Relaxed structures from a DFT study of B on C's site at the Si core of the basal 30° Shockley partial in SiC (P63mc)

They can include metastable forms and reference structures, such as a clean host or a free molecule. Learned potentials proposed many of the starting structures, and made any amorphous part.

The defect in the dipole's cell (BC447Si448, charge -1), relaxed in r2SCAN:
896
Lattice="19.1785 -20.1684 -0.681 18.2296 20.1684 0.7312 0 0 12.3107" pbc="T T T"
Si 11.868 0.265 0.046
Si 20.817 -2.2 0.131
C 15.393 -0.33 0.086
C 17.272 -17.957 0.193
Si 20.835 -17.333 0.196
C 20.888 -15.443 0.249
C 20.895 -5.353 0.24
Si 19.106 -4.728 0.228
C 19.048 -2.833 0.157
C 24.406 -2.798 0.162
Si 15.491 -2.219 0.193
Si 26.196 -2.118 0.174
C 15.554 -15.433 0.286
Si 19.113 -14.809 0.26
C 19.141 -12.914 0.291
C 24.501 -12.929 0.314
Si 15.585 -12.288 0.325
Si 20.926 -12.289 0.291
C 15.593 -10.403 0.325
C 20.932 -10.399 0.302
Si 17.37 -9.772 0.302
Si 22.715 -9.761 0.322
C 17.362 -7.879 0.284
C 22.705 -7.862 0.315
Si 15.583 -7.261 0.298
Si 20.92 -7.242 0.282
C 15.561 -5.376 0.271
C 26.269 -5.329 0.344
Si 13.782 -4.756 0.311
Si 24.478 -4.692 0.272
C 13.741 -2.863 0.275
Si 10.25 -2.319 0.337
C 13.807 -12.902 0.364
C 10.257 -10.391 0.427
C 26.287 -10.407 0.383
Si 12.037 -9.775 0.376
C 12.033 -7.893 0.356
Si 10.253 -7.286 0.417
Si 26.28 -7.215 0.385
C 10.249 -5.414 0.421
Si 28.071 -9.767 0.45
C 28.066 -7.861 0.477
Si 8.479 -4.786 0.496
C 8.487 -2.907 0.535
C 31.679 -5.353 0.598
Si 29.896 -4.693 0.555
C 29.98 -2.8 0.6
Si 8.667 0.247 0.592
C 3.222 -2.845 0.667
Si 4.999 -2.222 0.651
Si 31.765 -2.194 0.686
C 5.074 -0.328 0.749
C 31.889 -0.295 0.839
Si 3.325 0.312 0.778
Si 35.422 0.32 0.839
Si 30.148 0.348 0.917
C 3.426 2.202 0.874
Si 7.05 2.787 0.938
C 8.848 2.114 0.989
C 30.207 2.25 1.023
Si 33.739 2.845 0.963
C 7.09 4.684 0.996
Si 5.303 5.338 0.964
Si 7.112 7.861 1.04
Si 28.479 2.966 1.144
Si 10.698 5.297 1.122
Si 32.018 5.375 1.07
C 10.69 7.21 1.124
C 28.491 4.827 1.164
Si 26.71 5.418 1.241
C 26.708 7.298 1.232
Si 12.472 7.853 1.205
Si 28.488 7.903 1.173
C 12.466 9.75 1.215
Si 24.927 10.398 1.228
C 24.929 12.28 1.223
C 24.995 2.258 1.315
C 12.497 4.683 1.258
C 23.18 4.755 1.322
Si 16.077 5.35 1.328
Si 21.404 5.373 1.342
C 16.052 7.246 1.284
C 21.383 7.266 1.309
Si 17.827 7.876 1.304
Si 23.154 7.896 1.284
C 17.818 9.765 1.293
C 23.149 9.777 1.266
Si 14.248 10.39 1.262
Si 19.596 10.399 1.292
C 14.256 12.289 1.282
C 19.605 12.292 1.3
Si 12.473 12.924 1.251
Si 17.828 12.915 1.309
Si 23.159 12.908 1.27
C 17.855 14.804 1.34
C 23.175 14.791 1.301
Si 16.082 15.438 1.34
Si 21.411 15.43 1.338
Si 25.076 0.353 1.435
C 14.34 2.189 1.422
C 19.704 2.217 1.427
Si 12.524 2.786 1.354
Si 17.918 2.837 1.426
Si 23.224 2.865 1.371
C 17.864 4.726 1.358
C 16.138 17.334 1.402
Si 17.924 17.963 1.418
C 23.34 -0.295 1.524
Si 19.807 0.32 1.533
C 18.006 19.859 1.497
C 18.057 -0.321 1.574
Si 14.452 0.298 1.6
C 19.932 -17.959 1.721
Si 18.167 -17.329 1.74
C 16.391 -2.846 1.731
C 21.724 -2.821 1.692
Si 18.15 -2.21 1.685
Si 23.505 -2.185 1.684
C 12.662 -0.352 1.694
C 18.216 -15.439 1.794
Si 16.446 -14.806 1.825
Si 21.792 -14.815 1.797
C 21.819 -12.917 1.828
Si 18.252 -12.289 1.834
C 18.26 -10.401 1.839
Si 20.04 -9.767 1.837
C 14.694 -7.881 1.846
C 20.03 -7.871 1.823
Si 18.249 -7.252 1.815
C 18.224 -5.364 1.779
C 23.581 -5.333 1.816
Si 16.442 -4.739 1.792
Si 21.786 -4.715 1.773
B 27.224 -2.696 1.777
Si 12.828 -2.235 1.807
C 16.472 -12.912 1.855
Si 12.924 -12.276 1.914
Si 23.606 -12.293 1.85
C 12.928 -10.397 1.906
C 23.609 -10.399 1.868
Si 14.703 -9.772 1.867
Si 25.394 -9.759 1.913
C 25.386 -7.854 1.919
Si 12.914 -7.267 1.883
Si 23.601 -7.226 1.859
C 12.894 -5.38 1.867
Si 11.114 -4.759 1.943
Si 27.196 -4.662 1.896
Si 9.364 -9.776 1.975
C 9.362 -7.899 1.962
Si 7.59 -7.277 2.022
Si 28.972 -7.228 2.035
C 7.598 -5.401 2.045
C 11.067 -2.833 1.95
C 28.993 -5.347 2.055
Si 5.839 -4.751 2.105
Si 7.665 -2.26 2.117
Si 32.583 -4.721 2.162
C 5.877 -2.857 2.164
C 32.642 -2.824 2.232
Si 2.349 -2.209 2.217
Si 29.077 -2.141 2.153
C 7.827 -0.368 2.196
Si 34.434 -2.202 2.269
C 2.421 -0.314 2.294
Si 0.668 0.318 2.317
Si 6.026 0.287 2.278
C 34.527 -0.305 2.368
Si 32.765 0.328 2.405
Si 27.639 0.53 2.353
C 6.126 2.174 2.445
Si 4.344 2.819 2.43
C 29.306 -0.262 2.467
C 32.848 2.221 2.498
C 4.394 4.712 2.487
Si 9.781 2.727 2.62
Si 31.093 2.862 2.567
C 9.791 4.644 2.625
C 31.127 4.753 2.615
Si 8.001 5.309 2.559
C 8.008 7.219 2.584
C 27.62 2.364 2.704
Si 29.37 5.417 2.694
C 29.377 7.296 2.703
Si 9.792 7.85 2.653
C 9.788 9.752 2.68
Si 11.572 10.39 2.746
Si 25.853 2.913 2.826
C 25.828 4.792 2.798
Si 13.395 5.329 2.799
Si 24.055 5.396 2.844
C 13.375 7.23 2.76
C 24.043 7.283 2.821
Si 15.154 7.866 2.811
Si 20.493 7.884 2.846
Si 25.818 7.902 2.777
C 15.144 9.758 2.807
C 20.486 9.771 2.83
C 25.815 9.777 2.758
Si 16.925 10.394 2.829
Si 22.262 10.402 2.809
C 11.577 12.289 2.773
C 16.934 12.29 2.843
C 22.268 12.29 2.811
Si 15.153 12.916 2.831
Si 20.496 12.914 2.84
C 11.606 2.135 2.896
C 22.354 2.232 2.93
Si 15.239 2.824 2.95
C 15.19 4.713 2.867
C 20.526 4.737 2.893
Si 18.745 5.361 2.89
C 18.72 7.255 2.85
C 15.183 14.807 2.864
C 20.518 14.801 2.871
Si 18.75 15.435 2.889
C 18.798 17.329 2.947
C 26.039 -0.221 3.004
Si 22.448 0.334 3.044
C 17.036 2.206 2.975
Si 20.577 2.847 2.952
C 15.402 -0.334 3.131
C 20.697 -0.31 3.092
Si 17.149 0.31 3.087
C 19.046 -2.833 3.238
Si 20.814 -2.199 3.211
C 17.272 -17.956 3.27
Si 20.836 -17.333 3.272
C 20.888 -15.443 3.327
Si 19.114 -14.809 3.337
C 15.562 -5.376 3.345
C 20.895 -5.353 3.319
Si 19.106 -4.728 3.306
C 13.741 -2.867 3.332
C 24.421 -2.785 3.272
Si 15.491 -2.223 3.257
Si 26.228 -2.113 3.285
Si 11.791 0.254 3.294
C 15.554 -15.433 3.364
C 13.807 -12.902 3.442
C 19.141 -12.914 3.368
C 24.499 -12.925 3.391
Si 15.586 -12.288 3.401
Si 20.926 -12.289 3.368
C 15.593 -10.403 3.399
C 20.932 -10.399 3.379
Si 17.37 -9.772 3.378
Si 22.715 -9.762 3.4
C 12.033 -7.893 3.433
C 17.362 -7.879 3.359
C 22.705 -7.863 3.393
Si 15.584 -7.261 3.375
Si 20.92 -7.242 3.36
C 26.279 -5.32 3.44
Si 13.783 -4.758 3.383
Si 24.486 -4.685 3.353
C 10.257 -10.389 3.505
C 26.288 -10.407 3.462
Si 12.037 -9.775 3.452
Si 28.071 -9.767 3.528
Si 10.253 -7.288 3.485
Si 26.283 -7.211 3.47
C 10.248 -5.417 3.492
C 28.068 -7.862 3.555
Si 8.476 -4.792 3.584
Si 29.893 -4.696 3.622
C 8.474 -2.918 3.646
Si 10.229 -2.317 3.597
C 31.678 -5.352 3.677
C 3.222 -2.845 3.738
C 29.963 -2.8 3.709
Si 5 -2.222 3.72
Si 31.755 -2.188 3.784
C 5.084 -0.327 3.793
Si 3.329 0.311 3.835
Si 8.594 0.262 3.841
C 31.873 -0.291 3.941
Si 35.425 0.32 3.918
C 3.429 2.201 3.949
Si 30.114 0.361 4.01
Si 7.036 2.803 4.023
Si 33.74 2.845 4.04
Si 5.3 5.343 4.043
C 8.812 2.138 4.086
C 30.211 2.25 4.115
C 7.082 4.694 4.075
Si 32.019 5.375 4.148
Si 7.111 7.861 4.118
C 10.218 -0.508 4.159
Si 28.474 2.924 4.227
C 28.487 4.804 4.245
Si 10.699 5.297 4.197
C 10.69 7.21 4.2
C 12.502 4.687 4.33
Si 26.713 5.414 4.318
C 26.71 7.296 4.309
Si 12.473 7.852 4.284
Si 28.487 7.905 4.25
C 12.466 9.75 4.295
C 23.15 9.777 4.343
Si 14.248 10.39 4.34
Si 24.927 10.399 4.304
C 24.93 12.282 4.3
Si 12.473 12.924 4.326
Si 23.159 12.908 4.345
C 24.992 2.272 4.395
Si 12.537 2.796 4.425
Si 23.222 2.868 4.447
C 17.863 4.725 4.436
C 23.179 4.758 4.399
Si 16.075 5.348 4.406
Si 21.404 5.374 4.419
C 16.051 7.245 4.362
C 21.383 7.267 4.387
Si 17.827 7.876 4.382
Si 23.154 7.896 4.361
C 17.818 9.765 4.37
Si 19.596 10.399 4.37
C 14.256 12.289 4.361
C 19.604 12.292 4.378
Si 17.828 12.915 4.387
C 17.855 14.804 4.419
C 23.175 14.792 4.374
Si 16.082 15.438 4.418
Si 21.411 15.431 4.413
Si 25.109 0.377 4.499
C 14.356 2.191 4.494
C 19.701 2.216 4.506
Si 17.915 2.835 4.505
C 16.138 17.333 4.481
Si 17.924 17.963 4.497
C 23.357 -0.284 4.588
Si 19.796 0.32 4.613
C 18.007 19.859 4.576
C 18.038 -0.32 4.654
Si 14.536 0.297 4.662
C 19.935 -17.96 4.799
Si 18.168 -17.33 4.818
C 16.38 -2.842 4.81
C 21.722 -2.818 4.773
Si 18.142 -2.209 4.763
Si 23.497 -2.173 4.761
C 12.846 -0.367 4.75
C 18.217 -15.44 4.872
Si 16.446 -14.806 4.903
Si 21.789 -14.811 4.876
C 16.471 -12.911 4.933
C 21.817 -12.915 4.906
Si 18.252 -12.289 4.912
Si 23.606 -12.293 4.928
C 18.259 -10.401 4.917
C 23.609 -10.399 4.946
Si 14.708 -9.777 4.944
Si 20.039 -9.767 4.915
C 14.705 -7.894 4.924
C 20.029 -7.872 4.901
Si 18.247 -7.252 4.893
Si 23.599 -7.228 4.936
C 12.927 -5.419 4.944
C 18.221 -5.364 4.857
C 23.58 -5.336 4.892
Si 16.436 -4.737 4.87
Si 21.785 -4.714 4.85
C 27.196 -2.732 4.921
Si 12.873 -2.261 4.88
Si 12.925 -12.275 4.991
C 12.929 -10.396 4.984
Si 25.393 -9.76 4.992
C 9.365 -7.891 5.04
C 25.386 -7.855 4.999
Si 12.931 -7.287 4.96
Si 11.154 -4.838 5.017
Si 27.184 -4.654 4.977
C 11.167 -3.009 5.02
Si 9.366 -9.772 5.053
Si 7.588 -7.279 5.101
Si 28.963 -7.221 5.11
C 7.59 -5.406 5.125
C 28.974 -5.321 5.13
Si 5.829 -4.757 5.184
Si 32.584 -4.722 5.238
C 5.844 -2.87 5.243
Si 7.602 -2.252 5.199
Si 29.021 -2.151 5.221
C 32.649 -2.828 5.311
Si 2.356 -2.209 5.295
Si 34.438 -2.202 5.348
C 7.615 -0.358 5.296
C 2.44 -0.314 5.371
C 34.534 -0.306 5.445
Si 0.676 0.317 5.395
Si 5.929 0.303 5.369
C 29.166 -0.259 5.518
Si 32.778 0.33 5.476
C 6.101 2.188 5.525
Si 4.333 2.831 5.51
C 32.852 2.222 5.577
Si 31.098 2.866 5.644
C 4.388 4.72 5.566
Si 8.002 5.31 5.636
Si 9.8 2.74 5.687
C 9.797 4.652 5.702
C 31.129 4.755 5.694
C 8.008 7.22 5.662
Si 9.793 7.85 5.731
C 27.59 2.375 5.778
Si 29.372 5.419 5.764
C 13.374 7.227 5.84
C 29.378 7.298 5.778
C 9.788 9.753 5.758
C 25.816 9.78 5.836
Si 11.569 10.394 5.823
C 10.244 -0.516 5.899
Si 25.836 2.931 5.9
C 15.188 4.712 5.948
C 25.822 4.802 5.878
Si 13.393 5.326 5.881
Si 24.051 5.401 5.922
C 18.72 7.256 5.928
C 24.042 7.286 5.898
Si 15.153 7.865 5.889
Si 20.493 7.885 5.924
Si 25.818 7.904 5.854
C 15.144 9.758 5.885
C 20.486 9.771 5.908
Si 16.925 10.394 5.907
Si 22.262 10.402 5.887
C 11.57 12.299 5.851
C 16.933 12.29 5.921
C 22.269 12.292 5.889
Si 15.153 12.916 5.909
Si 20.496 12.915 5.917
C 15.183 14.806 5.942
C 20.52 14.802 5.948
C 25.944 -0.28 6.048
C 11.637 2.153 5.955
C 22.355 2.233 6.007
Si 15.235 2.823 6.03
Si 20.577 2.847 6.029
C 20.526 4.737 5.97
Si 18.745 5.361 5.967
Si 18.751 15.436 5.967
C 18.802 17.331 6.025
Si 22.454 0.336 6.112
Si 27.59 0.553 6.14
C 17.033 2.206 6.057
C 15.393 -0.33 6.242
C 20.702 -0.309 6.165
Si 11.868 0.265 6.202
Si 17.144 0.311 6.185
C 17.272 -17.956 6.349
C 19.045 -2.833 6.314
C 24.427 -2.798 6.339
Si 15.49 -2.219 6.348
Si 20.812 -2.199 6.288
Si 20.835 -17.333 6.351
C 15.554 -15.433 6.442
C 20.888 -15.442 6.405
Si 19.114 -14.809 6.416
C 19.141 -12.913 6.446
Si 20.926 -12.289 6.446
C 17.361 -7.879 6.438
Si 20.919 -7.243 6.438
C 15.561 -5.376 6.426
C 20.894 -5.353 6.396
Si 19.105 -4.728 6.383
Si 24.473 -4.694 6.43
C 13.74 -2.863 6.43
Si 26.209 -2.137 6.355
C 13.807 -12.902 6.52
C 24.502 -12.928 6.469
Si 15.585 -12.288 6.481
C 15.593 -10.403 6.48
C 20.932 -10.399 6.457
C 26.288 -10.406 6.539
Si 12.037 -9.775 6.531
Si 17.37 -9.772 6.457
Si 22.714 -9.762 6.478
C 12.033 -7.892 6.511
C 22.704 -7.862 6.471
Si 15.583 -7.261 6.453
Si 26.283 -7.21 6.546
C 26.278 -5.302 6.513
Si 13.782 -4.756 6.466
Si 10.25 -2.319 6.492
C 10.258 -10.39 6.583
Si 28.07 -9.766 6.606
C 28.066 -7.856 6.633
Si 10.253 -7.286 6.572
C 10.249 -5.414 6.577
Si 8.479 -4.786 6.651
Si 29.892 -4.695 6.699
C 8.487 -2.907 6.691
Si 8.667 0.247 6.747
C 31.674 -5.35 6.754
C 3.222 -2.845 6.822
C 29.943 -2.799 6.764
Si 4.999 -2.222 6.806
Si 31.754 -2.193 6.849
C 5.075 -0.328 6.904
Si 3.326 0.312 6.933
C 31.883 -0.296 6.996
Si 35.423 0.321 6.996
C 3.426 2.202 7.029
Si 30.14 0.342 7.068
C 8.848 2.114 7.145
Si 7.05 2.787 7.094
Si 33.74 2.845 7.119
Si 5.303 5.338 7.12
C 30.203 2.244 7.183
C 7.09 4.684 7.151
Si 32.018 5.375 7.227
Si 7.112 7.861 7.196
Si 28.479 2.969 7.298
C 28.491 4.828 7.319
Si 10.698 5.297 7.278
C 10.69 7.21 7.28
Si 28.488 7.904 7.328
C 12.497 4.683 7.414
Si 26.711 5.421 7.396
C 16.052 7.246 7.439
C 26.709 7.3 7.387
Si 12.472 7.854 7.362
Si 23.154 7.897 7.439
C 12.465 9.753 7.372
C 17.818 9.765 7.448
C 23.149 9.777 7.421
Si 14.248 10.391 7.418
Si 19.596 10.399 7.448
Si 24.927 10.398 7.383
C 14.254 12.291 7.438
C 24.929 12.28 7.378
Si 12.471 12.926 7.404
Si 23.159 12.908 7.425
C 24.995 2.257 7.47
Si 12.524 2.786 7.509
Si 23.221 2.865 7.526
C 17.864 4.727 7.513
C 23.181 4.755 7.477
Si 16.076 5.35 7.483
Si 21.404 5.373 7.497
C 21.383 7.266 7.465
Si 17.827 7.876 7.46
C 19.604 12.292 7.455
Si 17.828 12.915 7.464
C 17.855 14.804 7.496
C 23.175 14.791 7.456
Si 16.082 15.439 7.496
Si 21.411 15.43 7.493
Si 25.071 0.353 7.59
C 14.339 2.189 7.577
C 19.702 2.217 7.583
Si 17.916 2.837 7.582
C 16.138 17.334 7.559
Si 17.925 17.963 7.575
C 18.055 -0.321 7.729
C 23.337 -0.295 7.679
Si 19.803 0.321 7.688
C 18.006 19.859 7.653
C 21.724 -2.821 7.848
Si 18.146 -2.21 7.84
Si 23.499 -2.181 7.842
C 12.662 -0.352 7.849
Si 14.452 0.298 7.755
C 19.933 -17.959 7.876
Si 18.167 -17.329 7.896
C 18.217 -15.439 7.949
C 18.223 -5.365 7.934
Si 16.441 -4.739 7.947
Si 21.781 -4.717 7.928
C 16.389 -2.846 7.886
Si 16.447 -14.805 7.98
Si 21.793 -14.815 7.953
C 16.472 -12.912 8.01
C 21.819 -12.917 7.983
Si 18.252 -12.29 7.99
Si 23.607 -12.293 8.005
C 18.26 -10.402 7.994
C 23.609 -10.398 8.023
Si 14.703 -9.772 8.022
Si 20.039 -9.767 7.993
C 14.694 -7.881 8.002
C 20.029 -7.872 7.978
Si 12.914 -7.267 8.038
Si 18.248 -7.252 7.97
Si 23.597 -7.229 8.014
C 12.894 -5.38 8.022
C 23.578 -5.335 7.971
C 27.203 -2.719 7.967
Si 12.828 -2.235 7.962
Si 12.924 -12.275 8.07
C 12.928 -10.397 8.062
Si 9.365 -9.775 8.13
Si 25.394 -9.759 8.068
C 9.363 -7.899 8.117
C 25.386 -7.851 8.074
Si 11.114 -4.759 8.099
Si 27.187 -4.651 8.058
C 11.066 -2.833 8.106
Si 7.59 -7.277 8.177
Si 28.963 -7.219 8.19
C 7.598 -5.401 8.2
C 28.975 -5.316 8.208
Si 5.839 -4.751 8.261
Si 32.58 -4.721 8.317
C 5.877 -2.857 8.319
Si 7.665 -2.26 8.273
Si 29.049 -2.161 8.305
C 32.636 -2.824 8.387
Si 2.35 -2.209 8.372
Si 34.433 -2.201 8.424
C 7.827 -0.368 8.351
C 2.422 -0.314 8.45
Si 6.026 0.287 8.433
C 34.524 -0.305 8.523
Si 0.669 0.319 8.473
Si 27.633 0.549 8.502
C 29.273 -0.292 8.614
Si 32.761 0.328 8.561
C 6.126 2.174 8.6
Si 4.344 2.82 8.585
C 4.395 4.712 8.643
C 32.847 2.22 8.653
Si 31.091 2.859 8.724
Si 8.001 5.309 8.714
C 8.008 7.219 8.74
Si 9.781 2.727 8.775
C 9.791 4.644 8.781
C 31.126 4.751 8.771
Si 9.792 7.851 8.808
C 9.787 9.755 8.835
C 27.618 2.37 8.861
Si 29.37 5.416 8.851
C 13.375 7.23 8.916
C 29.377 7.296 8.859
Si 25.818 7.903 8.932
C 25.815 9.778 8.914
Si 11.568 10.395 8.901
C 11.569 12.301 8.929
Si 25.85 2.92 8.978
C 15.19 4.713 9.023
C 20.525 4.738 9.048
C 25.828 4.795 8.952
Si 13.395 5.329 8.955
Si 18.745 5.361 9.045
Si 24.054 5.397 9
C 18.72 7.256 9.005
C 24.043 7.284 8.976
Si 15.153 7.867 8.966
Si 20.493 7.885 9.001
C 15.144 9.759 8.963
C 20.486 9.771 8.985
Si 16.925 10.395 8.985
Si 22.262 10.402 8.965
C 16.933 12.291 8.998
C 22.268 12.29 8.967
Si 15.152 12.917 8.987
Si 20.496 12.914 8.995
C 15.18 14.808 9.019
C 20.519 14.801 9.026
Si 18.751 15.436 9.044
C 26.048 -0.243 9.138
C 11.606 2.135 9.052
C 17.036 2.206 9.13
C 22.352 2.232 9.084
Si 15.239 2.824 9.105
Si 20.575 2.848 9.107
C 18.8 17.329 9.102
C 20.692 -0.31 9.245
Si 17.148 0.31 9.243
Si 22.441 0.335 9.199
C 15.402 -0.334 9.286
C 17.272 -17.956 9.425
Si 20.837 -17.333 9.427
C 19.043 -2.834 9.392
C 24.442 -2.786 9.41
Si 15.49 -2.223 9.413
Si 20.809 -2.199 9.365
Si 26.237 -2.12 9.43
Si 11.792 0.254 9.45
C 15.554 -15.433 9.518
C 20.889 -15.443 9.482
Si 19.114 -14.809 9.493
C 19.141 -12.914 9.524
C 24.499 -12.925 9.546
Si 20.926 -12.29 9.524
C 20.931 -10.399 9.534
Si 17.37 -9.772 9.534
C 17.362 -7.879 9.515
C 22.703 -7.865 9.548
Si 15.583 -7.261 9.531
Si 20.918 -7.244 9.515
C 15.562 -5.376 9.501
C 20.892 -5.354 9.474
Si 13.783 -4.758 9.539
Si 19.104 -4.728 9.461
Si 24.477 -4.688 9.508
C 13.741 -2.867 9.488
C 13.807 -12.902 9.597
Si 15.586 -12.288 9.556
C 15.593 -10.403 9.555
C 26.288 -10.407 9.615
Si 12.037 -9.775 9.607
Si 22.714 -9.763 9.555
C 12.033 -7.893 9.589
Si 10.253 -7.288 9.641
Si 26.282 -7.21 9.623
C 10.248 -5.417 9.647
C 26.279 -5.302 9.586
C 10.257 -10.389 9.661
Si 28.07 -9.765 9.684
C 28.066 -7.855 9.71
Si 8.477 -4.792 9.74
C 31.673 -5.349 9.833
Si 29.89 -4.695 9.787
C 8.474 -2.918 9.802
Si 10.229 -2.317 9.753
C 3.223 -2.845 9.894
C 29.936 -2.8 9.855
Si 5 -2.222 9.875
Si 31.747 -2.189 9.935
C 5.084 -0.327 9.948
Si 3.33 0.312 9.99
Si 8.594 0.262 9.997
C 31.862 -0.293 10.092
Si 35.424 0.321 10.072
C 3.429 2.201 10.104
Si 30.098 0.347 10.168
C 8.812 2.138 10.241
Si 7.036 2.803 10.178
Si 33.74 2.846 10.195
C 7.082 4.694 10.23
Si 5.3 5.343 10.198
C 10.218 -0.508 10.315
C 30.205 2.24 10.267
Si 32.019 5.375 10.302
Si 7.112 7.86 10.273
Si 28.472 2.923 10.388
C 28.486 4.802 10.401
Si 10.699 5.297 10.352
C 10.69 7.21 10.355
Si 12.472 7.854 10.439
Si 28.487 7.905 10.406
C 12.465 9.753 10.449
C 24.992 2.273 10.539
C 12.502 4.687 10.485
Si 26.712 5.414 10.474
C 16.051 7.245 10.517
C 21.383 7.267 10.542
C 26.71 7.296 10.465
Si 17.827 7.876 10.537
Si 23.154 7.896 10.517
C 17.818 9.765 10.526
C 23.15 9.777 10.498
Si 14.248 10.391 10.495
Si 19.596 10.399 10.526
Si 24.927 10.399 10.46
C 14.253 12.291 10.516
C 19.604 12.292 10.533
C 24.93 12.282 10.455
Si 12.47 12.926 10.483
Si 17.828 12.915 10.542
Si 23.159 12.908 10.501
C 23.175 14.792 10.529
Si 25.103 0.38 10.643
C 14.356 2.191 10.65
Si 12.537 2.796 10.581
Si 23.222 2.868 10.6
C 17.863 4.725 10.592
C 23.179 4.758 10.553
Si 16.075 5.348 10.561
Si 21.404 5.374 10.575
C 17.856 14.804 10.573
Si 16.083 15.438 10.573
Si 21.411 15.431 10.568
C 16.141 17.333 10.633
C 23.353 -0.286 10.734
C 19.701 2.216 10.661
Si 17.915 2.835 10.66
Si 17.926 17.963 10.651
C 18.006 19.859 10.731
C 18.038 -0.32 10.809
Si 14.536 0.297 10.817
Si 19.796 0.319 10.768
C 21.721 -2.819 10.917
Si 18.142 -2.209 10.918
Si 23.497 -2.176 10.911
C 12.847 -0.367 10.906
C 19.935 -17.96 10.954
Si 18.168 -17.33 10.973
C 18.217 -15.44 11.027
Si 21.789 -14.811 11.031
Si 18.247 -7.252 11.049
C 18.221 -5.364 11.012
C 23.578 -5.337 11.043
Si 16.436 -4.737 11.025
Si 21.784 -4.715 11.003
C 16.38 -2.842 10.965
C 27.185 -2.726 11.015
Si 12.873 -2.262 11.036
Si 16.446 -14.806 11.058
C 16.471 -12.911 11.088
C 21.817 -12.915 11.061
Si 12.924 -12.275 11.146
Si 18.252 -12.289 11.068
Si 23.605 -12.294 11.084
C 12.929 -10.396 11.139
C 18.259 -10.402 11.072
C 23.608 -10.4 11.101
Si 14.708 -9.777 11.1
Si 20.039 -9.767 11.071
Si 25.392 -9.762 11.144
C 14.705 -7.894 11.079
C 20.028 -7.872 11.056
C 25.384 -7.859 11.146
Si 12.931 -7.287 11.116
Si 23.598 -7.23 11.089
C 12.927 -5.419 11.099
Si 27.178 -4.65 11.141
Si 9.366 -9.772 11.208
C 9.365 -7.891 11.196
Si 11.154 -4.839 11.173
C 11.167 -3.009 11.175
Si 7.588 -7.279 11.256
Si 28.961 -7.219 11.271
C 7.59 -5.406 11.281
C 28.971 -5.317 11.29
Si 5.829 -4.757 11.339
Si 32.585 -4.722 11.395
C 5.844 -2.87 11.399
Si 7.602 -2.252 11.354
Si 2.356 -2.209 11.45
Si 29.013 -2.153 11.397
C 32.654 -2.828 11.456
Si 34.44 -2.202 11.497
C 7.615 -0.358 11.451
C 2.44 -0.314 11.526
Si 0.676 0.317 11.55
Si 5.929 0.303 11.524
C 34.532 -0.305 11.597
Si 32.776 0.33 11.629
C 29.162 -0.263 11.679
C 6.101 2.188 11.68
C 32.851 2.223 11.729
Si 4.333 2.831 11.665
C 4.388 4.72 11.721
Si 9.8 2.74 11.842
Si 31.097 2.865 11.796
C 31.129 4.755 11.846
Si 8.002 5.31 11.791
C 8.008 7.22 11.818
C 27.591 2.368 11.937
C 9.797 4.652 11.857
Si 29.371 5.419 11.92
C 29.378 7.297 11.933
Si 9.793 7.85 11.885
C 9.787 9.753 11.912
C 25.822 4.799 12.032
Si 13.393 5.326 12.036
C 13.374 7.228 11.994
Si 15.153 7.865 12.044
Si 25.818 7.903 12.009
C 15.144 9.758 12.04
C 25.816 9.779 11.991
Si 11.568 10.395 11.979
Si 22.262 10.402 12.042
C 11.569 12.3 12.007
C 22.269 12.292 12.044
C 10.244 -0.516 12.055
C 11.637 2.153 12.111
Si 25.836 2.925 12.054
C 15.188 4.712 12.103
C 20.527 4.737 12.125
Si 18.746 5.36 12.122
Si 24.051 5.399 12.077
C 18.721 7.255 12.083
C 24.042 7.285 12.054
Si 20.493 7.885 12.079
C 20.486 9.771 12.063
Si 16.925 10.394 12.062
C 16.934 12.29 12.076
Si 15.153 12.915 12.065
Si 20.496 12.915 12.072
C 15.183 14.806 12.096
C 20.52 14.802 12.104
Si 18.751 15.436 12.122
C 25.925 -0.258 12.177
C 17.033 2.206 12.212
C 22.358 2.232 12.161
Si 15.235 2.823 12.186
Si 20.579 2.846 12.184
C 18.802 17.331 12.18
C 20.704 -0.31 12.319
Si 17.145 0.311 12.341
Si 22.458 0.334 12.267
Si 27.581 0.541 12.304
